Relaxed structures: R3m GeTe(11-20) on I4/m Ba2CaWO6(001)

4 cells of GeTe(11-20) on 3 of Ba2CaWO6(001), with [2-201] along [100]; the film is strained by +4.0% and −2.4% in the plane and −1.3% along its normal. The learned potential PET-MAD placed the film on the substrate, for up to three pairs of terminations. DFT then relaxed up to 6 Å on each side of the interface, with the rest of the substrate held and the rest of the film rigid, and the same atoms of each slab alone.

The interface (30 Ba, 15 Ca, 44 Ge, 90 O, 44 Te and 15 W atoms), relaxed in r2SCAN+rVV10:
238
Lattice="5.9248 0 0 0 17.7743 0 0 0 56" pbc="T T F"
Ca 2.965 2.96 6.731
Ca 2.965 8.885 6.731
Ca 2.965 14.81 6.731
O 1.341 1.306 6.901
O 4.62 1.337 6.91
O 1.31 4.583 6.917
O 4.59 4.616 6.918
O 1.341 7.23 6.901
O 4.62 7.261 6.91
O 1.31 10.508 6.917
O 4.59 10.54 6.918
O 1.341 13.155 6.901
O 4.62 13.186 6.91
O 1.31 16.433 6.917
O 4.59 16.465 6.918
W 0.003 0 7.119
W 0.003 5.924 7.119
W 0.003 11.849 7.119
O 0.006 0.006 8.925
Ba 2.967 0 8.896
Ba 0.004 2.962 8.893
O 0.006 5.931 8.925
Ba 2.967 5.925 8.896
Ba 0.004 8.887 8.893
Ba 2.967 11.849 8.896
O 0.006 11.855 8.925
Ba 0.004 14.812 8.893
O 2.962 2.955 9.083
O 2.962 8.88 9.083
O 2.962 14.804 9.083
O 4.269 1.552 11.047
O 1.556 1.653 11.046
W 2.962 2.96 11.019
O 4.37 4.267 11.038
O 1.655 4.366 11.041
O 4.269 7.476 11.047
O 1.556 7.578 11.046
W 2.962 8.885 11.019
O 4.37 10.191 11.038
O 1.655 10.291 11.041
O 4.269 13.401 11.047
O 1.556 13.503 11.046
W 2.962 14.809 11.019
O 4.37 16.116 11.038
O 1.655 16.215 11.041
Ca 0 5.922 11.125
Ca 0 11.847 11.125
Ca 0 17.772 11.125
O 2.962 2.962 12.967
O 2.962 8.887 12.967
O 2.962 14.812 12.967
Ba 2.962 0 13.141
Ba 0 2.962 13.141
Ba 2.962 5.925 13.141
Ba 0 8.887 13.141
Ba 2.962 11.85 13.141
Ba 0 14.812 13.141
O 0 0 13.316
O 0 5.925 13.316
O 0 11.85 13.316
W 0 0 15.237
O 1.396 1.32 15.237
O 4.605 1.396 15.237
Ca 2.962 2.962 15.237
O 1.32 4.529 15.237
O 4.529 4.605 15.237
W 0 5.925 15.237
O 1.396 7.245 15.237
O 4.605 7.321 15.237
Ca 2.962 8.887 15.237
O 1.32 10.453 15.237
O 4.529 10.53 15.237
W 0 11.85 15.237
O 1.396 13.169 15.237
O 4.605 13.246 15.237
Ca 2.962 14.812 15.237
O 1.32 16.378 15.237
O 4.529 16.454 15.237
O 0 0 17.158
O 0 5.925 17.158
O 0 11.85 17.158
Ba 2.962 0 17.332
Ba 0 2.962 17.332
Ba 2.962 5.925 17.332
Ba 0 8.887 17.332
Ba 2.962 11.85 17.332
Ba 0 14.812 17.332
O 2.962 2.962 17.506
O 2.962 8.887 17.506
O 2.962 14.812 17.506
Ca 0 0 19.428
O 1.566 1.643 19.428
O 4.282 1.566 19.428
W 2.962 2.962 19.428
O 4.359 4.282 19.428
O 1.643 4.359 19.428
Ca 0 5.925 19.428
O 4.282 7.491 19.428
O 1.566 7.567 19.428
W 2.962 8.887 19.428
O 4.359 10.207 19.428
O 1.643 10.283 19.428
Ca 0 11.85 19.428
O 4.282 13.416 19.428
O 1.566 13.492 19.428
W 2.962 14.812 19.428
O 4.359 16.132 19.428
O 1.643 16.208 19.428
O 2.944 2.953 21.348
O 2.936 14.822 21.338
O 2.943 8.914 21.364
Ba 5.919 2.966 21.493
Ba 2.961 5.948 21.492
Ba 0.004 8.904 21.503
Ba 2.956 11.852 21.528
Ba 0.004 14.81 21.5
Ba 2.958 17.769 21.489
O 0.044 0.043 21.694
O 0.068 5.893 21.669
O 0.072 11.723 21.733
O 4.62 13.273 23.438
O 4.512 4.606 23.532
O 4.623 7.351 23.474
O 4.525 16.456 23.498
W 5.917 0.018 23.63
O 4.603 1.428 23.611
Ca 2.959 2.974 23.602
W 5.919 5.923 23.595
O 1.422 7.232 23.63
O 1.434 13.157 23.614
Ca 2.981 14.813 23.591
O 1.351 16.407 23.641
O 1.395 1.334 23.703
O 1.306 4.517 23.68
Ca 2.983 8.891 23.68
O 4.52 10.533 23.721
W 5.911 11.856 23.685
O 1.327 10.459 23.862
O 5.756 5.982 25.467
O 5.774 12.116 25.524
Ba 0.049 14.851 25.537
O 5.771 17.691 25.497
Ba 2.988 0.03 25.575
Ba 3.01 5.927 25.567
Ba 0.091 8.748 25.634
Ba 0.028 3.004 25.656
Ba 2.925 11.961 25.705
O 2.914 2.946 25.899
O 3.013 14.76 25.896
O 3.039 8.541 26.068
Ge 2.999 3.033 27.724
Ge 3.544 9.23 27.745
Ge 3.369 14.982 27.715
Te 1.255 1.147 28.534
Te 1.332 5.299 28.542
Te 1.215 10.16 28.52
Te 1.126 14.266 28.751
Ge 4.441 5.087 28.875
Te 4.186 7.657 30.335
Te 4.311 12.036 30.588
Te 4.195 16.485 30.619
Ge 1.46 7.399 30.695
Ge 1.57 11.842 30.688
Ge 1.429 16.228 30.745
Ge 1.273 2.888 30.759
Te 4.312 3.256 30.831
Ge 4.403 9.73 32.511
Ge 4.304 14.016 32.526
Ge 4.192 0.521 32.648
Te 1.301 9.794 32.636
Te 1.263 0.938 32.712
Te 1.327 5.473 32.681
Te 1.295 14.3 32.724
Ge 4.34 5.186 32.829
Ge 1.423 2.858 34.764
Te 4.267 3.186 34.766
Ge 1.423 7.301 34.764
Te 4.267 7.63 34.766
Ge 1.423 11.745 34.764
Te 4.267 12.074 34.766
Ge 1.423 16.188 34.764
Te 4.267 16.517 34.766
Ge 4.386 0.636 36.824
Te 1.304 0.965 36.826
Ge 4.386 5.079 36.824
Te 1.304 5.408 36.826
Ge 4.386 9.523 36.824
Te 1.304 9.852 36.826
Ge 4.386 13.967 36.824
Te 1.304 14.295 36.826
Ge 1.423 2.858 38.885
Te 4.267 3.186 38.886
Ge 1.423 7.301 38.885
Te 4.267 7.63 38.886
Ge 1.423 11.745 38.885
Te 4.267 12.074 38.886
Ge 1.423 16.188 38.885
Te 4.267 16.517 38.886
Ge 4.386 0.636 40.945
Te 1.304 0.965 40.947
Ge 4.386 5.079 40.945
Te 1.304 5.408 40.947
Ge 4.386 9.523 40.945
Te 1.304 9.852 40.947
Ge 4.386 13.967 40.945
Te 1.304 14.295 40.947
Ge 1.423 2.858 43.005
Te 4.267 3.186 43.007
Ge 1.423 7.301 43.005
Te 4.267 7.63 43.007
Ge 1.423 11.745 43.005
Te 4.267 12.074 43.007
Ge 1.423 16.188 43.005
Te 4.267 16.517 43.007
Ge 4.485 0.718 44.973
Ge 4.485 5.161 44.973
Ge 4.485 9.605 44.973
Ge 4.485 14.048 44.973
Te 1.301 0.995 45.071
Te 1.301 5.438 45.071
Te 1.301 9.882 45.071
Te 1.301 14.326 45.071
Te 4.245 3.257 47.176
Te 4.245 7.701 47.176
Te 4.245 12.144 47.176
Te 4.245 16.588 47.176
Ge 1.379 3.048 47.398
Ge 1.379 7.491 47.398
Ge 1.379 11.935 47.398
Ge 1.379 16.378 47.398
Ge 4.497 0.979 48.938
Ge 4.497 5.422 48.938
Ge 4.497 9.866 48.938
Ge 4.497 14.309 48.938
Te 1.247 0.997 49.265
Te 1.247 5.44 49.265
Te 1.247 9.884 49.265
Te 1.247 14.327 49.265

The strained slab of R3m GeTe(11-20) alone (44 Ge and 44 Te atoms), relaxed in r2SCAN+rVV10:
88
Lattice="5.9248 0 0 0 17.7743 0 0 0 34.56" pbc="T T F"
Te 1.027 1.122 6.946
Te 1.025 5.566 6.947
Te 1.026 10.009 6.946
Te 1.026 14.454 6.947
Ge 4.313 1.13 7.237
Ge 4.311 5.574 7.237
Ge 4.313 10.018 7.237
Ge 4.312 14.462 7.237
Ge 1.158 3.174 8.811
Ge 1.158 7.619 8.811
Ge 1.16 12.062 8.81
Ge 1.16 16.506 8.812
Te 4.031 3.397 8.996
Te 4.031 7.842 8.995
Te 4.032 12.286 8.996
Te 4.032 16.729 8.997
Te 1.078 1.127 11.073
Te 1.076 5.571 11.073
Te 1.076 10.015 11.072
Te 1.077 14.459 11.073
Ge 4.264 0.844 11.21
Ge 4.262 5.287 11.209
Ge 4.262 9.73 11.208
Ge 4.263 14.174 11.21
Ge 1.206 2.977 13.156
Te 4.05 3.306 13.158
Ge 1.206 7.421 13.156
Te 4.05 7.75 13.158
Ge 1.206 11.864 13.156
Te 4.05 12.193 13.158
Ge 1.206 16.308 13.156
Te 4.05 16.637 13.158
Ge 4.169 0.755 15.216
Te 1.088 1.084 15.218
Ge 4.169 5.199 15.216
Te 1.088 5.528 15.218
Ge 4.169 9.643 15.216
Te 1.088 9.971 15.218
Ge 4.169 14.086 15.216
Te 1.088 14.415 15.218
Ge 1.206 2.977 17.276
Te 4.05 3.306 17.278
Ge 1.206 7.421 17.276
Te 4.05 7.75 17.278
Ge 1.206 11.864 17.276
Te 4.05 12.193 17.278
Ge 1.206 16.308 17.276
Te 4.05 16.637 17.278
Ge 4.169 0.755 19.337
Te 1.088 1.084 19.338
Ge 4.169 5.199 19.337
Te 1.088 5.528 19.338
Ge 4.169 9.643 19.337
Te 1.088 9.971 19.338
Ge 4.169 14.086 19.337
Te 1.088 14.415 19.338
Ge 1.206 2.977 21.397
Te 4.05 3.306 21.399
Ge 1.206 7.421 21.397
Te 4.05 7.75 21.399
Ge 1.206 11.864 21.397
Te 4.05 12.193 21.399
Ge 1.206 16.308 21.397
Te 4.05 16.637 21.399
Ge 4.269 0.837 23.364
Ge 4.269 5.281 23.364
Ge 4.269 9.724 23.364
Ge 4.269 14.168 23.364
Te 1.084 1.115 23.463
Te 1.084 5.558 23.463
Te 1.084 10.002 23.463
Te 1.084 14.445 23.463
Te 4.028 3.377 25.568
Te 4.028 7.82 25.568
Te 4.028 12.264 25.568
Te 4.028 16.707 25.568
Ge 1.162 3.167 25.79
Ge 1.162 7.611 25.79
Ge 1.162 12.054 25.79
Ge 1.162 16.498 25.79
Ge 4.28 1.098 27.33
Ge 4.28 5.542 27.33
Ge 4.28 9.985 27.33
Ge 4.28 14.429 27.33
Te 1.03 1.116 27.657
Te 1.03 5.56 27.657
Te 1.03 10.003 27.657
Te 1.03 14.447 27.657

The interface (30 Ba, 15 Ca, 44 Ge, 90 O, 44 Te and 15 W atoms), relaxed in r2SCAN+rVV10:
238
Lattice="5.9248 0 0 0 17.7743 0 0 0 56" pbc="T T F"
O 0.256 5.586 6.759
O 0.256 11.511 6.759
O 0.256 17.435 6.759
Ba 5.882 3.109 7.049
Ba 5.882 9.034 7.049
Ba 5.882 14.959 7.049
O 2.94 3.073 7.111
Ba 2.755 5.875 7.06
O 2.94 8.998 7.111
Ba 2.755 11.8 7.06
O 2.94 14.923 7.111
Ba 2.755 17.725 7.06
Ca 5.881 0.01 8.986
O 4.086 1.411 8.963
O 1.399 1.8 8.978
W 2.94 2.955 9.025
Ca 5.881 5.935 8.986
O 4.086 7.336 8.963
O 1.399 7.724 8.978
W 2.94 8.879 9.025
Ca 5.881 11.859 8.986
O 4.086 13.261 8.963
O 1.399 13.649 8.978
W 2.94 14.804 9.025
O 4.487 4.112 9.091
O 1.785 4.493 9.145
O 4.487 10.037 9.091
O 1.785 10.418 9.145
O 4.487 15.961 9.091
O 1.785 16.343 9.145
O 2.956 2.867 10.955
O 2.956 8.792 10.955
O 2.956 14.717 10.955
Ba 2.966 0.006 11.18
Ba 0.012 2.97 11.172
Ba 2.966 5.931 11.18
Ba 0.012 8.895 11.172
Ba 2.966 11.856 11.18
Ba 0.012 14.82 11.172
O 5.916 0.013 11.317
O 5.916 5.938 11.317
O 5.916 11.862 11.317
W 0 0 13.236
O 1.396 1.32 13.236
O 4.605 1.396 13.236
Ca 2.962 2.962 13.236
O 1.32 4.529 13.236
O 4.529 4.605 13.236
W 0 5.925 13.236
O 1.396 7.245 13.236
O 4.605 7.321 13.236
Ca 2.962 8.887 13.236
O 1.32 10.453 13.236
O 4.529 10.53 13.236
W 0 11.85 13.236
O 1.396 13.169 13.236
O 4.605 13.246 13.236
Ca 2.962 14.812 13.236
O 1.32 16.378 13.236
O 4.529 16.454 13.236
O 0 0 15.157
O 0 5.925 15.157
O 0 11.85 15.157
Ba 2.962 0 15.331
Ba 0 2.962 15.331
Ba 2.962 5.925 15.331
Ba 0 8.887 15.331
Ba 2.962 11.85 15.331
Ba 0 14.812 15.331
O 2.962 2.962 15.505
O 2.962 8.887 15.505
O 2.962 14.812 15.505
Ca 0 0 17.427
O 1.566 1.643 17.427
O 4.282 1.566 17.427
W 2.962 2.962 17.427
O 4.359 4.282 17.427
O 1.643 4.359 17.427
Ca 0 5.925 17.427
O 4.282 7.491 17.427
O 1.566 7.567 17.427
W 2.962 8.887 17.427
O 4.359 10.207 17.427
O 1.643 10.283 17.427
Ca 0 11.85 17.427
O 4.282 13.416 17.427
O 1.566 13.492 17.427
W 2.962 14.812 17.427
O 4.359 16.132 17.427
O 1.643 16.208 17.427
O 2.962 2.962 19.348
O 2.962 8.887 19.348
O 2.962 14.812 19.348
Ba 2.962 0 19.522
Ba 0 2.962 19.522
Ba 2.962 5.925 19.522
Ba 0 8.887 19.522
Ba 2.962 11.85 19.522
Ba 0 14.812 19.522
O 0 0 19.696
O 0 5.925 19.696
O 0 11.85 19.696
Ca 2.942 2.952 21.549
O 4.512 10.482 21.499
O 4.536 16.407 21.516
O 4.549 1.354 21.554
O 4.522 4.588 21.558
W 5.898 5.911 21.639
O 4.581 7.319 21.564
Ca 2.945 8.862 21.566
O 1.323 10.448 21.613
W 5.884 11.81 21.638
O 4.547 13.199 21.633
Ca 2.939 14.822 21.603
O 1.316 16.394 21.644
W 5.876 17.763 21.634
O 1.342 1.325 21.681
O 1.323 4.549 21.66
O 1.362 7.261 21.677
O 1.339 13.171 21.732
O 5.778 11.656 23.54
O 5.789 5.948 23.551
Ba 5.868 8.814 23.635
Ba 2.936 11.805 23.614
Ba 5.868 14.82 23.643
O 5.771 17.719 23.575
Ba 2.892 0.058 23.704
O 3.166 2.887 23.74
Ba 5.919 2.957 23.729
Ba 2.983 5.867 23.7
O 3.218 8.98 23.865
O 3.244 15.182 23.872
O 1.525 13.408 25.231
O 1.619 4.316 25.361
O 4.189 13.375 25.441
O 1.641 7.491 25.484
O 1.59 1.678 25.552
W 2.981 2.977 25.566
O 1.566 10.231 25.59
W 2.82 14.675 25.604
O 1.546 16.052 25.613
O 4.281 4.315 25.703
W 2.782 8.899 25.657
O 4.231 1.614 25.853
Ca 0.118 0.12 26.022
Ca 0.041 5.8 26.017
O 4.401 7.622 25.954
Ca 5.848 11.904 25.959
O 4.258 10.111 26.245
O 3.985 15.676 26.743
Ge 4.929 8.726 27.483
Ge 4.321 16.765 28.227
Te 2.059 13.084 28.38
Te 2.231 3.653 28.542
Te 2.392 8.358 28.531
Te 1.799 17.278 28.734
Ge 5.371 3.701 28.822
Ge 4.722 12.804 28.788
Te 5.22 6.008 30.37
Te 4.879 15.012 30.43
Ge 2.431 5.72 30.451
Ge 2.231 10.328 30.495
Te 5.025 10.742 30.524
Ge 1.802 14.865 30.46
Ge 2.147 1.438 30.594
Te 5.144 1.692 30.626
Te 2.141 8.338 32.536
Ge 5.171 3.616 32.615
Te 2.2 3.904 32.632
Ge 5.236 7.873 32.585
Te 2.041 12.8 32.613
Ge 5.111 12.478 32.691
Te 2.099 17.17 32.688
Ge 5.187 16.976 32.805
Ge 2.231 1.308 34.677
Te 5.074 1.637 34.679
Ge 2.231 5.752 34.677
Te 5.074 6.08 34.679
Ge 2.231 10.195 34.677
Te 5.074 10.524 34.679
Ge 2.231 14.639 34.677
Te 5.074 14.968 34.679
Ge 5.193 3.53 36.738
Te 2.112 3.859 36.739
Ge 5.193 7.973 36.738
Te 2.112 8.302 36.739
Ge 5.193 12.417 36.738
Te 2.112 12.746 36.739
Ge 5.193 16.861 36.738
Te 2.112 17.189 36.739
Ge 2.231 1.308 38.798
Te 5.074 1.637 38.8
Ge 2.231 5.752 38.798
Te 5.074 6.08 38.8
Ge 2.231 10.195 38.798
Te 5.074 10.524 38.8
Ge 2.231 14.639 38.798
Te 5.074 14.968 38.8
Ge 5.193 3.53 40.858
Te 2.112 3.859 40.86
Ge 5.193 7.973 40.858
Te 2.112 8.302 40.86
Ge 5.193 12.417 40.858
Te 2.112 12.746 40.86
Ge 5.193 16.861 40.858
Te 2.112 17.189 40.86
Ge 2.231 1.308 42.919
Te 5.074 1.637 42.92
Ge 2.231 5.752 42.919
Te 5.074 6.08 42.92
Ge 2.231 10.195 42.919
Te 5.074 10.524 42.92
Ge 2.231 14.639 42.919
Te 5.074 14.968 42.92
Ge 5.293 3.612 44.886
Ge 5.293 8.055 44.886
Ge 5.293 12.499 44.886
Ge 5.293 16.942 44.886
Te 2.108 3.889 44.984
Te 2.108 8.332 44.984
Te 2.108 12.776 44.984
Te 2.108 17.22 44.984
Te 5.052 1.708 47.09
Te 5.052 6.151 47.09
Te 5.052 10.595 47.09
Te 5.052 15.038 47.09
Ge 2.186 1.498 47.311
Ge 2.186 5.942 47.311
Ge 2.186 10.385 47.311
Ge 2.186 14.829 47.311
Ge 5.304 3.873 48.851
Ge 5.304 8.316 48.851
Ge 5.304 12.76 48.851
Ge 5.304 17.203 48.851
Te 2.054 3.891 49.178
Te 2.054 8.334 49.178
Te 2.054 12.778 49.178
Te 2.054 17.221 49.178
